Relaxed structures from a DFT study of the Si vacancy at the 90° Shockley partial in Si (Fd-3m)

They can include metastable forms and reference structures, such as a clean host or a free molecule. Learned potentials proposed many of the starting structures, and made any amorphous part.

The defect in the dipole's cell (Si575), relaxed in r2SCAN:
575
Lattice="18.8602 -18.9094 0.0129 21.0645 18.9094 -0.0214 0 0 15.3992" pbc="T T T"
Si 19.636 -16.148 0.037
Si 21.826 -15.346 0.03
Si 15.06 -13.005 0.033
Si 21.739 -12.987 0.018
Si 17.283 -12.207 0.027
Si 23.925 -12.154 0.009
Si 10.549 -9.874 0.027
Si 17.258 -9.84 0.018
Si 12.783 -9.057 0.007
Si 19.485 -9.052 0.01
Si 19.521 -6.69 0.006
Si 8.257 -5.888 0.019
Si 15.071 -5.895 0.005
Si 34.751 -3.582 0.042
Si 8.182 -3.513 0.006
Si 15.173 -3.528 0.001
Si 3.67 -2.761 0.033
Si 17.449 -2.752 -0.002
Si 17.756 -0.402 0.007
Si 20.271 2.75 -0.001
Si 7.339 2.791 0.005
Si 13.747 2.899 0.011
Si 22.524 3.539 0.002
Si 36.212 3.539 0.03
Si 15.956 3.614 0
Si 29.381 5.781 0.042
Si 22.623 5.898 0.002
Si 16.013 5.951 0.001
Si 31.61 6.631 0.021
Si 18.225 6.718 -0.002
Si 24.869 6.667 0.01
Si 24.894 9.036 0.008
Si 18.241 9.065 0.004
Si 27.132 9.814 0.024
Si 13.834 9.855 0.011
Si 20.451 9.852 0.001
Si 13.796 12.197 0.033
Si 20.412 12.209 0.004
Si 27.103 12.193 0.011
Si 15.988 12.983 0.015
Si 22.623 12.993 0.005
Si 22.524 15.352 0.01
Si 18.061 16.147 0.024
Si 3.335 -0.401 0.097
Si 36.551 -0.415 0.081
Si 34.258 0.341 0.106
Si 1.065 0.396 0.056
Si 7.627 0.427 0.079
Si 33.998 2.704 0.057
Si 29.368 3.365 0.095
Si 13.354 0.616 0.259
Si 11.139 0.618 1.254
Si 11.72 -3.425 1.808
Si 28.001 -0.486 1.822
Si 23.372 0.382 1.841
Si 10.58 2.87 1.757
Si 18.421 -12.985 1.949
Si 25.026 -12.953 1.92
Si 20.63 -12.193 1.94
Si 13.901 -9.849 1.942
Si 20.601 -9.836 1.931
Si 27.189 -9.804 1.89
Si 16.139 -9.052 1.945
Si 29.404 -9.066 1.9
Si 22.811 -9.034 1.925
Si 16.173 -6.678 1.942
Si 22.85 -6.683 1.916
Si 29.391 -6.738 1.887
Si 9.435 -6.642 1.938
Si 18.42 -5.9 1.932
Si 25.07 -5.898 1.901
Si 11.687 -5.826 1.874
Si 31.529 -5.836 1.915
Si 18.53 -3.536 1.932
Si 25.191 -3.547 1.891
Si 31.452 -3.439 1.891
Si 27.43 -2.789 1.893
Si 14.06 -2.699 1.905
Si 20.784 -2.747 1.915
Si 21.085 -0.398 1.9
Si 23.642 2.733 1.911
Si 4.074 2.762 1.944
Si 16.972 2.762 1.928
Si 19.2 3.55 1.925
Si 25.938 3.472 1.913
Si 6.226 3.611 1.908
Si 12.713 3.735 1.915
Si 19.298 5.906 1.923
Si 25.999 5.851 1.921
Si 12.733 6.043 1.919
Si 21.524 6.697 1.924
Si 8.343 6.779 1.853
Si 14.944 6.756 1.923
Si 28.273 9.009 1.946
Si 14.941 9.088 1.927
Si 21.554 9.057 1.927
Si 23.781 9.841 1.929
Si 17.143 9.861 1.925
Si 17.101 12.205 1.93
Si 23.751 12.207 1.931
Si 19.296 12.996 1.928
Si 25.976 13.002 1.935
Si 19.192 15.347 1.932
Si 21.381 16.145 1.931
Si 21.057 18.503 1.946
Si 16.316 -16.14 1.97
Si 18.519 -15.342 1.962
Si 13.911 -12.235 1.959
Si 9.432 -9.049 1.954
Si 4.828 -3.539 1.96
Si 7.052 -2.708 1.964
Si 33.649 -2.75 1.963
Si 33.008 -0.466 1.991
Si 14.536 -0.37 2.005
Si 4.469 0.413 2.015
Si 16.757 0.406 1.952
Si 37.681 0.409 1.951
Si 30.511 2.587 2.047
Si 32.781 3.443 1.974
Si 32.741 5.836 1.951
Si 28.263 6.602 1.969
Si 6.785 -0.341 2.114
Si 30.413 0.2 2.394
Si 11.234 -0.34 3.464
Si 26.712 0.335 3.665
Si 9.468 3.687 3.692
Si 23.893 -9.846 3.847
Si 26.092 -9.063 3.825
Si 19.533 -6.69 3.849
Si 26.101 -6.734 3.83
Si 12.794 -6.627 3.831
Si 28.315 -6.031 3.828
Si 21.761 -5.894 3.84
Si 28.347 -3.726 3.829
Si 21.88 -3.538 3.828
Si 24.118 -2.751 3.809
Si 10.658 -2.648 3.756
Si 24.433 -0.407 3.757
Si 36.581 -0.402 3.841
Si 34.291 0.385 3.8
Si 13.687 2.787 3.82
Si 20.283 2.751 3.844
Si 22.537 3.536 3.833
Si 15.903 3.562 3.847
Si 15.99 5.917 3.844
Si 22.634 5.901 3.842
Si 9.45 6.015 3.755
Si 18.207 6.695 3.845
Si 24.884 6.673 3.841
Si 11.641 6.788 3.836
Si 18.231 9.046 3.843
Si 11.632 9.112 3.832
Si 24.912 9.051 3.848
Si 13.83 9.892 3.827
Si 13.792 12.241 3.819
Si 15.992 12.996 3.846
Si 18.077 16.157 3.847
Si 19.642 -16.144 3.887
Si 21.829 -15.341 3.88
Si 15.076 -12.993 3.88
Si 21.733 -12.989 3.866
Si 17.297 -12.201 3.875
Si 23.926 -12.191 3.855
Si 10.549 -9.866 3.88
Si 17.27 -9.837 3.864
Si 19.496 -9.05 3.857
Si 12.779 -9.027 3.859
Si 15.057 -5.865 3.864
Si 8.321 -5.808 3.872
Si 34.766 -3.567 3.868
Si 15.133 -3.488 3.866
Si 8.307 -3.391 3.861
Si 3.647 -2.769 3.876
Si 17.429 -2.736 3.857
Si 3.321 -0.408 3.885
Si 17.74 -0.387 3.91
Si 1.085 0.404 3.868
Si 13.434 0.428 3.897
Si 20.019 0.398 3.853
Si 27.043 2.675 3.854
Si 34.009 2.743 3.885
Si 7.294 2.895 3.859
Si 36.228 3.554 3.873
Si 29.381 5.785 3.915
Si 31.616 6.642 3.879
Si 20.441 9.841 3.85
Si 27.153 9.848 3.86
Si 20.405 12.198 3.851
Si 27.146 12.243 3.854
Si 22.614 12.984 3.853
Si 22.509 15.342 3.853
Si 30.468 -2.832 3.973
Si 29.379 3.369 3.972
Si 7.696 0.602 4.13
Si 29.981 -0.602 4.616
Si 9.904 0.608 5.127
Si 27.742 -0.601 5.52
Si 10.445 2.853 5.625
Si 27.194 -9.826 5.745
Si 11.709 -3.432 5.743
Si 27.318 -2.884 5.733
Si 23.38 0.395 5.709
Si 12.659 3.591 5.745
Si 12.701 5.938 5.745
Si 8.355 6.749 5.706
Si 16.306 -16.146 5.822
Si 18.512 -15.352 5.815
Si 18.416 -12.992 5.803
Si 25.021 -12.944 5.794
Si 13.946 -12.198 5.805
Si 20.624 -12.203 5.794
Si 13.918 -9.823 5.783
Si 20.591 -9.847 5.785
Si 22.799 -9.054 5.772
Si 29.399 -9.06 5.775
Si 9.429 -9.048 5.804
Si 16.154 -9.041 5.787
Si 16.186 -6.674 5.778
Si 22.824 -6.707 5.768
Si 29.4 -6.739 5.775
Si 9.432 -6.646 5.796
Si 31.6 -5.984 5.807
Si 18.432 -5.898 5.773
Si 25.035 -5.935 5.755
Si 11.68 -5.83 5.77
Si 31.587 -3.664 5.837
Si 4.813 -3.558 5.791
Si 25.107 -3.598 5.75
Si 18.547 -3.538 5.765
Si 33.711 -2.776 5.807
Si 7.022 -2.711 5.779
Si 14.02 -2.691 5.815
Si 20.803 -2.744 5.753
Si 21.118 -0.397 5.753
Si 33.459 -0.41 5.81
Si 4.305 0.405 5.839
Si 16.601 0.414 5.833
Si 37.699 0.404 5.763
Si 23.627 2.747 5.76
Si 4.074 2.771 5.794
Si 16.959 2.758 5.774
Si 19.196 3.543 5.765
Si 25.905 3.506 5.757
Si 32.867 3.523 5.832
Si 6.232 3.629 5.804
Si 19.297 5.902 5.767
Si 25.985 5.876 5.771
Si 32.789 5.892 5.804
Si 28.242 6.642 5.807
Si 14.907 6.725 5.756
Si 21.526 6.687 5.767
Si 21.553 9.049 5.771
Si 28.263 9.033 5.79
Si 14.919 9.075 5.752
Si 17.134 9.834 5.762
Si 23.781 9.829 5.774
Si 17.101 12.178 5.756
Si 23.746 12.195 5.774
Si 19.292 12.993 5.771
Si 25.97 12.984 5.779
Si 19.195 15.349 5.771
Si 21.388 16.146 5.778
Si 21.098 18.511 5.776
Si 6.518 -0.375 5.891
Si 14.275 -0.33 5.941
Si 30.653 2.673 5.923
Si 31.284 0.381 6.247
Si 9.808 -0.373 7.316
Si 26.778 0.334 7.514
Si 10.404 -2.682 7.601
Si 24.463 -0.409 7.617
Si 9.463 3.673 7.585
Si 9.44 5.996 7.633
Si 19.637 -16.15 7.742
Si 21.825 -15.35 7.732
Si 15.073 -12.993 7.736
Si 21.735 -12.992 7.72
Si 17.293 -12.199 7.73
Si 23.92 -12.163 7.711
Si 10.549 -9.864 7.733
Si 17.263 -9.834 7.718
Si 23.896 -9.821 7.701
Si 12.785 -9.05 7.71
Si 19.488 -9.049 7.71
Si 26.104 -9.04 7.671
Si 12.815 -6.664 7.681
Si 19.521 -6.688 7.704
Si 26.126 -6.701 7.679
Si 8.255 -5.888 7.721
Si 15.073 -5.892 7.705
Si 21.748 -5.898 7.693
Si 28.337 -5.935 7.693
Si 28.386 -3.59 7.695
Si 34.811 -3.634 7.696
Si 8.179 -3.513 7.708
Si 15.174 -3.525 7.699
Si 21.858 -3.539 7.688
Si 3.67 -2.763 7.731
Si 24.093 -2.751 7.671
Si 17.451 -2.749 7.69
Si 17.762 -0.399 7.694
Si 36.727 -0.409 7.721
Si 20.011 0.4 7.663
Si 34.524 0.375 7.71
Si 27.032 2.691 7.664
Si 7.336 2.788 7.705
Si 20.272 2.752 7.691
Si 13.747 2.9 7.707
Si 22.525 3.538 7.687
Si 15.955 3.621 7.693
Si 36.228 3.553 7.738
Si 29.364 5.825 7.734
Si 22.623 5.898 7.696
Si 16.009 5.962 7.687
Si 31.61 6.645 7.724
Si 11.645 6.739 7.669
Si 18.225 6.717 7.691
Si 24.87 6.667 7.699
Si 24.893 9.035 7.704
Si 11.642 9.06 7.669
Si 18.24 9.064 7.691
Si 13.847 9.825 7.698
Si 20.451 9.85 7.696
Si 27.133 9.807 7.723
Si 13.827 12.153 7.716
Si 20.412 12.206 7.697
Si 27.102 12.19 7.712
Si 16.018 12.942 7.687
Si 22.623 12.991 7.701
Si 22.525 15.351 7.704
Si 18.103 16.136 7.707
Si 30.598 -2.855 7.796
Si 3.335 -0.403 7.802
Si 1.069 0.394 7.767
Si 7.619 0.425 7.782
Si 34.021 2.711 7.759
Si 29.336 3.434 7.764
Si 13.357 0.616 7.957
Si 31.157 -0.633 8.379
Si 11.141 0.616 8.953
Si 33.324 -0.622 9.444
Si 11.721 -3.425 9.509
Si 23.319 0.392 9.539
Si 10.581 2.868 9.456
Si 25.02 -12.965 9.621
Si 20.624 -12.201 9.643
Si 13.89 -9.865 9.642
Si 20.593 -9.844 9.632
Si 27.181 -9.827 9.591
Si 16.13 -9.063 9.645
Si 29.4 -9.106 9.604
Si 22.801 -9.045 9.626
Si 29.394 -6.79 9.599
Si 16.166 -6.685 9.641
Si 22.829 -6.694 9.617
Si 9.433 -6.643 9.642
Si 18.413 -5.905 9.63
Si 25.043 -5.914 9.602
Si 11.686 -5.826 9.576
Si 25.135 -3.562 9.598
Si 18.519 -3.54 9.628
Si 33.746 -2.913 9.638
Si 27.35 -2.794 9.617
Si 14.063 -2.697 9.605
Si 20.769 -2.748 9.609
Si 21.052 -0.397 9.595
Si 27.603 -0.435 9.55
Si 16.768 0.409 9.648
Si 23.624 2.739 9.608
Si 4.069 2.756 9.647
Si 16.974 2.768 9.624
Si 25.915 3.488 9.608
Si 6.222 3.602 9.61
Si 19.204 3.551 9.623
Si 12.715 3.732 9.614
Si 32.718 5.793 9.646
Si 19.297 5.909 9.622
Si 25.989 5.861 9.621
Si 12.736 6.039 9.618
Si 14.949 6.747 9.622
Si 21.526 6.694 9.623
Si 8.338 6.761 9.553
Si 14.95 9.075 9.628
Si 21.551 9.056 9.627
Si 17.152 9.847 9.622
Si 23.779 9.837 9.63
Si 17.116 12.186 9.624
Si 23.747 12.205 9.632
Si 19.305 12.988 9.629
Si 25.973 12.998 9.637
Si 19.208 15.339 9.631
Si 21.391 16.141 9.633
Si 16.314 -16.15 9.678
Si 18.516 -15.349 9.668
Si 18.417 -12.992 9.653
Si 13.892 -12.259 9.658
Si 9.429 -9.051 9.66
Si 31.59 -6.038 9.676
Si 31.578 -3.725 9.704
Si 4.822 -3.542 9.663
Si 7.047 -2.71 9.666
Si 14.545 -0.368 9.703
Si 4.455 0.407 9.727
Si 37.685 0.398 9.683
Si 30.382 2.644 9.75
Si 32.73 3.378 9.667
Si 28.256 6.598 9.684
Si 28.269 9.006 9.655
Si 21.061 18.498 9.668
Si 6.776 -0.343 9.819
Si 29.795 0.344 9.962
Si 11.24 -0.34 11.163
Si 26.495 0.37 11.433
Si 9.468 3.681 11.392
Si 23.881 -9.86 11.547
Si 26.079 -9.082 11.522
Si 26.077 -6.758 11.524
Si 19.516 -6.703 11.55
Si 12.79 -6.638 11.532
Si 28.29 -6.066 11.516
Si 21.739 -5.907 11.541
Si 28.31 -3.766 11.513
Si 21.84 -3.551 11.53
Si 24.062 -2.761 11.514
Si 10.659 -2.648 11.456
Si 24.288 -0.409 11.498
Si 36.512 -0.425 11.55
Si 34.179 0.306 11.492
Si 13.691 2.787 11.521
Si 20.282 2.751 11.549
Si 22.536 3.535 11.543
Si 15.908 3.562 11.549
Si 15.992 5.916 11.55
Si 22.633 5.9 11.547
Si 9.449 6.006 11.456
Si 18.208 6.697 11.549
Si 11.642 6.772 11.539
Si 11.636 9.091 11.538
Si 19.636 -16.152 11.593
Si 21.823 -15.349 11.583
Si 15.051 -13.027 11.579
Si 21.727 -12.999 11.568
Si 17.276 -12.223 11.575
Si 23.919 -12.202 11.555
Si 10.542 -9.89 11.58
Si 17.255 -9.856 11.565
Si 19.481 -9.065 11.558
Si 12.769 -9.043 11.559
Si 15.053 -5.871 11.565
Si 8.319 -5.808 11.573
Si 34.823 -3.629 11.58
Si 15.132 -3.491 11.567
Si 8.306 -3.391 11.562
Si 30.448 -2.925 11.603
Si 3.642 -2.771 11.583
Si 17.427 -2.738 11.559
Si 3.303 -0.412 11.603
Si 17.741 -0.387 11.615
Si 1.057 0.394 11.602
Si 13.441 0.429 11.596
Si 20.02 0.398 11.568
Si 26.98 2.685 11.566
Si 33.961 2.675 11.575
Si 7.294 2.89 11.56
Si 36.188 3.516 11.57
Si 29.36 5.759 11.647
Si 31.597 6.606 11.58
Si 24.882 6.671 11.55
Si 24.91 9.049 11.552
Si 18.23 9.05 11.554
Si 13.85 9.825 11.561
Si 20.441 9.84 11.555
Si 27.151 9.844 11.568
Si 13.833 12.149 11.582
Si 20.401 12.198 11.56
Si 27.144 12.241 11.558
Si 16.017 12.946 11.558
Si 22.611 12.983 11.558
Si 22.503 15.341 11.564
Si 18.102 16.146 11.554
Si 29.326 3.331 11.737
Si 7.699 0.599 11.83
Si 29.872 -0.688 12.087
Si 9.908 0.606 12.825
Si 27.691 -0.629 13.148
Si 10.447 2.852 13.326
Si 27.191 -9.83 13.444
Si 25.017 -5.949 13.447
Si 25.067 -3.617 13.438
Si 11.71 -3.434 13.441
Si 27.265 -2.904 13.398
Si 12.661 3.588 13.448
Si 8.354 6.746 13.406
Si 16.282 -16.163 13.52
Si 18.493 -15.366 13.513
Si 18.404 -13.005 13.502
Si 25.02 -12.946 13.494
Si 13.904 -12.254 13.502
Si 20.614 -12.214 13.493
Si 13.895 -9.863 13.481
Si 20.582 -9.857 13.485
Si 9.428 -9.055 13.502
Si 16.135 -9.066 13.487
Si 22.789 -9.065 13.471
Si 29.396 -9.07 13.471
Si 29.39 -6.75 13.461
Si 9.432 -6.651 13.494
Si 16.174 -6.692 13.478
Si 22.809 -6.719 13.466
Si 31.582 -5.985 13.508
Si 18.421 -5.909 13.476
Si 11.679 -5.833 13.469
Si 31.552 -3.656 13.511
Si 4.812 -3.557 13.494
Si 18.537 -3.547 13.472
Si 20.791 -2.751 13.467
Si 33.709 -2.836 13.482
Si 7.022 -2.712 13.48
Si 14.021 -2.693 13.515
Si 33.328 -0.512 13.535
Si 21.1 -0.402 13.489
Si 4.311 0.405 13.54
Si 16.602 0.412 13.539
Si 23.355 0.393 13.477
Si 37.583 0.376 13.507
Si 23.619 2.745 13.479
Si 4.076 2.77 13.494
Si 16.96 2.757 13.477
Si 32.789 3.393 13.531
Si 19.197 3.542 13.471
Si 25.898 3.503 13.492
Si 6.233 3.628 13.503
Si 32.737 5.802 13.5
Si 12.703 5.934 13.452
Si 19.296 5.902 13.473
Si 25.982 5.872 13.488
Si 28.241 6.631 13.531
Si 14.913 6.71 13.476
Si 21.526 6.687 13.472
Si 21.552 9.048 13.476
Si 28.262 9.025 13.5
Si 14.927 9.053 13.489
Si 17.133 9.837 13.482
Si 23.78 9.828 13.478
Si 17.098 12.184 13.494
Si 23.745 12.195 13.478
Si 19.289 12.996 13.485
Si 25.968 12.986 13.481
Si 19.186 15.354 13.496
Si 21.378 16.146 13.493
Si 21.028 18.504 13.504
Si 6.522 -0.376 13.592
Si 14.276 -0.331 13.643
Si 30.581 2.418 13.684
Si 31.053 -0.09 13.963
Si 9.813 -0.373 15.013
Si 26.923 0.285 15.245
Si 28.433 -3.527 15.322
Si 10.406 -2.682 15.299
Si 30.547 -2.465 15.258
Si 24.545 -0.423 15.34
Si 9.464 3.677 15.285
Si 9.441 6.001 15.334
Si 23.906 -9.809 15.398
Si 26.115 -9.018 15.366
Si 12.814 -6.669 15.379
Si 26.143 -6.671 15.367
Si 21.752 -5.9 15.395
Si 28.359 -5.89 15.365
Si 21.867 -3.54 15.395
Si 24.108 -2.754 15.378
Si 20.001 0.399 15.387
Si 27.059 2.656 15.38
Si 11.644 6.746 15.371
Si 11.638 9.07 15.372
